Relaxed surfaces of MgZn11Ni8Ge4 (Imm2)

Miller indices refer to the conventional cell with roughly a = 7.7 Å, b = 7.6 Å, c = 10.8 Å. A slab's termination, or an adsorbate's site, needn't be the most stable one. Unless it was free, the lattice is the bulk crystal's, which may come from another functional.

A (001) slab with H added as an adsorbate (Ge8HMg2Ni16Zn22), relaxed in RPBE with the first 31 atoms held:
49
Lattice="7.7858 0 0 0 7.8948 0 0 0 24.5929" pbc="T T F"
Zn 1.326 1.678 6.194
Zn 6.459 1.678 6.194
Zn 1.326 6.217 6.194
Zn 6.459 6.217 6.194
Zn 0 3.947 6.355
Ni 2.524 3.947 6.926
Ni 5.262 3.947 6.926
Ge 3.893 1.97 7.09
Ge 3.893 5.925 7.09
Ni 2.567 0 7.647
Ni 5.219 0 7.647
Zn 0 0 7.957
Zn 1.483 2.534 8.767
Zn 6.303 2.534 8.767
Zn 1.483 5.361 8.767
Zn 6.303 5.361 8.767
Mg 3.893 3.947 9.377
Ni 3.893 1.348 9.633
Ni 3.893 6.547 9.633
Ge 1.919 0 9.999
Ge 5.867 0 9.999
Ni 0 1.407 10.436
Ni 0 6.487 10.436
Zn 0 3.947 10.679
Zn 2.448 2.441 11.414
Zn 5.338 2.441 11.414
Zn 2.448 5.453 11.414
Zn 5.338 5.453 11.414
Zn 3.893 0 12.105
Ni 1.375 0 12.376
Ni 6.41 0 12.376
Ge 0 1.974 12.791
Ge 0 5.943 12.805
Ni 1.371 3.976 13.159
Ni 6.415 3.976 13.159
Zn 3.893 3.881 13.361
Zn 2.377 6.313 14.096
Zn 5.409 6.313 14.096
Zn 2.306 1.535 14.184
Zn 5.48 1.535 14.184
Ni 0 2.694 15.044
Mg 0 0.033 15.126
Ni 0 5.28 15.147
Ni 3.893 5.214 15.647
Ni 3.893 2.596 15.7
Ge 1.913 3.92 15.735
Ge 5.873 3.92 15.735
Zn 3.893 7.86 15.689
H 0 6.357 16.269

A (001) slab with H added as an adsorbate (Ge8HMg2Ni16Zn22), relaxed in RPBE with the first 31 atoms held:
49
Lattice="7.7858 0 0 0 7.8948 0 0 0 24.5929" pbc="T T F"
Zn 1.326 1.678 6.194
Zn 6.459 1.678 6.194
Zn 1.326 6.217 6.194
Zn 6.459 6.217 6.194
Zn 0 3.947 6.355
Ni 2.524 3.947 6.926
Ni 5.262 3.947 6.926
Ge 3.893 1.97 7.09
Ge 3.893 5.925 7.09
Ni 2.567 0 7.647
Ni 5.219 0 7.647
Zn 0 0 7.957
Zn 1.483 2.534 8.767
Zn 6.303 2.534 8.767
Zn 1.483 5.361 8.767
Zn 6.303 5.361 8.767
Mg 3.893 3.947 9.377
Ni 3.893 1.348 9.633
Ni 3.893 6.547 9.633
Ge 1.919 0 9.999
Ge 5.867 0 9.999
Ni 0 1.407 10.436
Ni 0 6.487 10.436
Zn 0 3.947 10.679
Zn 2.448 2.441 11.414
Zn 5.338 2.441 11.414
Zn 2.448 5.453 11.414
Zn 5.338 5.453 11.414
Zn 3.893 0 12.105
Ni 1.375 0 12.376
Ni 6.41 0 12.376
Ge 0.001 1.97 12.789
Ge 0 5.944 12.816
Ni 1.379 3.964 13.137
Ni 6.407 3.964 13.137
Zn 3.893 3.935 13.408
Zn 2.371 1.573 14.11
Zn 5.415 1.575 14.108
Zn 2.34 6.37 14.198
Zn 5.447 6.369 14.198
Ni 7.784 2.687 15.034
Mg 0.001 0.022 15.092
Ni 0.001 5.224 15.073
Ni 3.893 5.219 15.697
Ni 3.894 2.554 15.818
Ge 1.91 3.913 15.766
Ge 5.877 3.917 15.771
Zn 3.895 7.844 15.871
H 3.888 1.392 16.924

A (001) slab with OH added as an adsorbate (Ge8HMg2Ni16OZn22), relaxed in RPBE with the first 31 atoms held:
50
Lattice="7.7858 0 0 0 7.8948 0 0 0 24.5929" pbc="T T F"
Zn 1.326 1.678 6.194
Zn 6.459 1.678 6.194
Zn 1.326 6.217 6.194
Zn 6.459 6.217 6.194
Zn 0 3.947 6.355
Ni 2.524 3.947 6.926
Ni 5.262 3.947 6.926
Ge 3.893 1.97 7.09
Ge 3.893 5.925 7.09
Ni 2.567 0 7.647
Ni 5.219 0 7.647
Zn 0 0 7.957
Zn 1.483 2.534 8.767
Zn 6.303 2.534 8.767
Zn 1.483 5.361 8.767
Zn 6.303 5.361 8.767
Mg 3.893 3.947 9.377
Ni 3.893 1.348 9.633
Ni 3.893 6.547 9.633
Ge 1.919 0 9.999
Ge 5.867 0 9.999
Ni 0 1.407 10.436
Ni 0 6.487 10.436
Zn 0 3.947 10.679
Zn 2.448 2.441 11.414
Zn 5.338 2.441 11.414
Zn 2.448 5.453 11.414
Zn 5.338 5.453 11.414
Zn 3.893 0 12.105
Ni 1.375 0 12.376
Ni 6.41 0 12.376
Ge 7.785 1.939 12.838
Ge 7.785 5.908 12.766
Ni 1.375 3.906 13.158
Ni 6.409 3.906 13.157
Zn 3.894 4.012 13.355
Zn 2.396 1.59 14.073
Zn 5.381 1.579 14.071
Zn 2.343 6.345 14.133
Zn 5.463 6.365 14.157
Ni 0.001 5.165 14.993
Ni 0.014 2.635 15.184
Mg 0.042 7.74 15.171
Ni 3.894 2.688 15.642
Zn 3.877 0.052 15.697
Ge 1.936 4.004 15.719
Ge 5.854 3.995 15.711
Ni 3.898 5.334 15.71
O 7.774 1.196 16.557
H 7.005 1.322 17.133

A (001) slab with OH added as an adsorbate (Ge8HMg2Ni16OZn22), relaxed in RPBE with the first 31 atoms held:
50
Lattice="7.7858 0 0 0 7.8948 0 0 0 24.5929" pbc="T T F"
Zn 1.326 1.678 6.194
Zn 6.459 1.678 6.194
Zn 1.326 6.217 6.194
Zn 6.459 6.217 6.194
Zn 0 3.947 6.355
Ni 2.524 3.947 6.926
Ni 5.262 3.947 6.926
Ge 3.893 1.97 7.09
Ge 3.893 5.925 7.09
Ni 2.567 0 7.647
Ni 5.219 0 7.647
Zn 0 0 7.957
Zn 1.483 2.534 8.767
Zn 6.303 2.534 8.767
Zn 1.483 5.361 8.767
Zn 6.303 5.361 8.767
Mg 3.893 3.947 9.377
Ni 3.893 1.348 9.633
Ni 3.893 6.547 9.633
Ge 1.919 0 9.999
Ge 5.867 0 9.999
Ni 0 1.407 10.436
Ni 0 6.487 10.436
Zn 0 3.947 10.679
Zn 2.448 2.441 11.414
Zn 5.338 2.441 11.414
Zn 2.448 5.453 11.414
Zn 5.338 5.453 11.414
Zn 3.893 0 12.105
Ni 1.375 0 12.376
Ni 6.41 0 12.376
Ge 7.759 1.934 12.818
Ge 7.76 5.969 12.833
Ni 6.417 3.947 13.123
Ni 1.365 3.954 13.113
Zn 3.92 3.934 13.342
Zn 2.4 1.621 14.03
Zn 2.429 6.267 14.018
Zn 5.524 1.374 14.369
Zn 5.526 6.533 14.378
Ni 0.013 2.674 15.025
Ni 7.765 5.211 15.037
Mg 0.383 0.024 15.583
Ni 3.875 2.652 15.649
Ni 3.91 5.216 15.636
Ge 5.876 3.911 15.703
Ge 1.9 3.963 15.737
Zn 3.595 0.008 15.875
O 1.836 7.798 16.957
H 1.837 6.945 17.426

A (110) slab with H added as an adsorbate (Ge8HMg2Ni16Zn22), relaxed in RPBE with the first 33 atoms held:
49
Lattice="7.8121 0 0 0.0568 7.8119 0 0 0 24.7" pbc="T T F"
Mg 5.356 2.463 5.964
Zn 2.598 2.292 6.233
Zn 2.729 5.557 6.235
Zn 5.355 5.618 6.233
Zn 3.973 0.062 6.503
Ni 1.43 0.047 6.996
Ni 6.518 0.061 6.973
Ge 0.123 5.893 7.084
Ge 0.073 2.025 7.162
Ni 1.442 3.963 7.744
Ni 6.582 3.987 7.745
Zn 4.016 3.96 8.095
Zn 5.495 1.515 8.769
Zn 2.545 6.481 8.796
Zn 5.549 6.493 8.823
Zn 2.476 1.455 8.855
Zn 0.056 0.08 9.396
Ni 0.127 2.604 9.686
Ni 0.095 5.365 9.657
Ge 2.065 4.016 10.098
Ge 5.985 3.972 10.116
Ni 4.01 2.627 10.494
Ni 4.039 5.39 10.503
Zn 4.032 0.11 10.746
Zn 6.534 1.506 11.482
Zn 1.578 1.591 11.511
Mg 1.589 6.487 11.482
Zn 6.485 6.463 11.454
Zn 0.136 3.998 12.218
Ni 2.669 4.029 12.461
Ni 5.432 4.039 12.47
Ge 4.072 2.074 12.848
Ge 4.057 5.993 12.866
Ni 5.428 0.109 13.275
Ni 2.671 0.154 13.331
Zn 0.144 0.269 13.529
Zn 6.477 5.6 14.174
Zn 6.333 2.577 14.342
Zn 1.752 5.561 14.263
Zn 1.822 2.6 14.387
Ni 4.068 1.464 15.192
Zn 4.112 3.983 15.209
Ni 4.114 6.615 15.23
Ni 0.196 6.697 15.75
Ge 5.969 0.168 15.838
Ni 0.154 1.493 15.821
Zn 0.154 4.098 15.839
Ge 2.145 0.158 15.856
H 4.127 5.41 16.255

A (110) slab with H added as an adsorbate (Ge8HMg2Ni16Zn22), relaxed in RPBE with the first 32 atoms held:
49
Lattice="7.8121 0 0 0.0568 7.8119 0 0 0 24.7" pbc="T T F"
Ge 2.139 0.14 6.349
Ge 5.958 0.163 6.35
Zn 0.151 4.062 6.344
Ni 0.151 1.46 6.405
Ni 0.184 6.667 6.44
Zn 4.097 4.054 6.909
Ni 4.057 1.472 7.013
Ni 4.109 6.646 7.016
Zn 1.814 2.591 7.827
Zn 1.844 5.509 7.819
Zn 6.319 2.573 7.853
Zn 6.366 5.538 7.894
Zn 0.136 0.202 8.67
Ni 5.426 0.109 8.922
Ni 2.666 0.161 8.892
Ge 4.057 5.993 9.334
Ge 4.072 2.074 9.352
Ni 2.669 4.029 9.739
Ni 5.432 4.039 9.73
Zn 0.136 3.998 9.982
Zn 6.534 1.506 10.718
Zn 1.578 1.591 10.689
Mg 1.589 6.487 10.718
Zn 6.485 6.463 10.746
Zn 4.032 0.11 11.454
Ni 4.01 2.627 11.706
Ni 4.039 5.39 11.697
Ge 2.065 4.016 12.102
Ge 5.985 3.972 12.084
Ni 0.127 2.604 12.514
Ni 0.095 5.365 12.543
Zn 0.056 0.08 12.804
Zn 5.58 6.482 13.343
Zn 2.5 1.519 13.397
Zn 5.492 1.547 13.435
Zn 2.505 6.48 13.364
Zn 4.016 3.987 14.092
Ni 1.44 3.973 14.473
Ni 6.581 3.983 14.471
Ge 0.08 2.044 15.075
Ge 0.121 5.905 15.133
Ni 1.433 0.081 15.18
Ni 6.521 0.087 15.203
Zn 3.975 0.004 15.401
Zn 2.715 5.597 15.925
Zn 5.354 5.634 15.934
Zn 2.554 2.357 16.029
Mg 5.354 2.46 16.237
H 3.695 2.551 17.255

A (110) slab with H added as an adsorbate (Ge8HMg2Ni16Zn22), relaxed in RPBE with the first 32 atoms held:
49
Lattice="7.8121 0 0 0.0568 7.8119 0 0 0 24.7" pbc="T T F"
Ge 2.139 0.14 6.349
Ge 5.958 0.163 6.35
Zn 0.151 4.062 6.344
Ni 0.151 1.46 6.405
Ni 0.184 6.667 6.44
Zn 4.097 4.054 6.909
Ni 4.057 1.472 7.013
Ni 4.109 6.646 7.016
Zn 1.814 2.591 7.827
Zn 1.844 5.509 7.819
Zn 6.319 2.573 7.853
Zn 6.366 5.538 7.894
Zn 0.136 0.202 8.67
Ni 5.426 0.109 8.922
Ni 2.666 0.161 8.892
Ge 4.057 5.993 9.334
Ge 4.072 2.074 9.352
Ni 2.669 4.029 9.739
Ni 5.432 4.039 9.73
Zn 0.136 3.998 9.982
Zn 6.534 1.506 10.718
Zn 1.578 1.591 10.689
Mg 1.589 6.487 10.718
Zn 6.485 6.463 10.746
Zn 4.032 0.11 11.454
Ni 4.01 2.627 11.706
Ni 4.039 5.39 11.697
Ge 2.065 4.016 12.102
Ge 5.985 3.972 12.084
Ni 0.127 2.604 12.514
Ni 0.095 5.365 12.543
Zn 0.056 0.08 12.804
Zn 2.456 1.468 13.333
Zn 2.56 6.485 13.403
Zn 5.551 6.496 13.398
Zn 5.499 1.492 13.456
Zn 4.02 3.966 14.092
Ni 1.44 3.949 14.448
Ni 6.578 4.009 14.465
Ge 0.054 2.016 15.031
Ge 0.159 5.901 15.058
Ni 1.435 0.059 15.191
Ni 6.471 0.043 15.371
Zn 3.935 0.091 15.642
Zn 2.602 2.327 15.963
Zn 2.744 5.513 15.969
Zn 5.356 5.585 16.019
Mg 5.356 2.501 16.26
H 5.829 7.396 16.705

A (110) slab with OH added as an adsorbate (Ge8HMg2Ni16OZn22), relaxed in RPBE with the first 32 atoms held:
50
Lattice="7.8121 0 0 0.0568 7.8119 0 0 0 24.7" pbc="T T F"
Ge 2.139 0.14 6.349
Ge 5.958 0.163 6.35
Zn 0.151 4.062 6.344
Ni 0.151 1.46 6.405
Ni 0.184 6.667 6.44
Zn 4.097 4.054 6.909
Ni 4.057 1.472 7.013
Ni 4.109 6.646 7.016
Zn 1.814 2.591 7.827
Zn 1.844 5.509 7.819
Zn 6.319 2.573 7.853
Zn 6.366 5.538 7.894
Zn 0.136 0.202 8.67
Ni 5.426 0.109 8.922
Ni 2.666 0.161 8.892
Ge 4.057 5.993 9.334
Ge 4.072 2.074 9.352
Ni 2.669 4.029 9.739
Ni 5.432 4.039 9.73
Zn 0.136 3.998 9.982
Zn 6.534 1.506 10.718
Zn 1.578 1.591 10.689
Mg 1.589 6.487 10.718
Zn 6.485 6.463 10.746
Zn 4.032 0.11 11.454
Ni 4.01 2.627 11.706
Ni 4.039 5.39 11.697
Ge 2.065 4.016 12.102
Ge 5.985 3.972 12.084
Ni 0.127 2.604 12.514
Ni 0.095 5.365 12.543
Zn 0.056 0.08 12.804
Zn 5.584 6.481 13.333
Zn 2.488 1.501 13.376
Zn 5.482 1.549 13.447
Zn 2.498 6.477 13.358
Zn 4.015 3.975 14.127
Ni 1.437 3.972 14.466
Ni 6.583 3.984 14.47
Ge 0.064 2.034 15.044
Ge 0.125 5.9 15.131
Ni 1.436 0.08 15.193
Ni 6.525 0.074 15.197
Zn 3.979 0.015 15.349
Zn 2.718 5.606 15.913
Zn 5.348 5.645 15.912
Zn 2.502 2.341 16.027
Mg 5.419 2.462 16.303
O 3.877 2.498 17.541
H 3.754 1.75 18.148
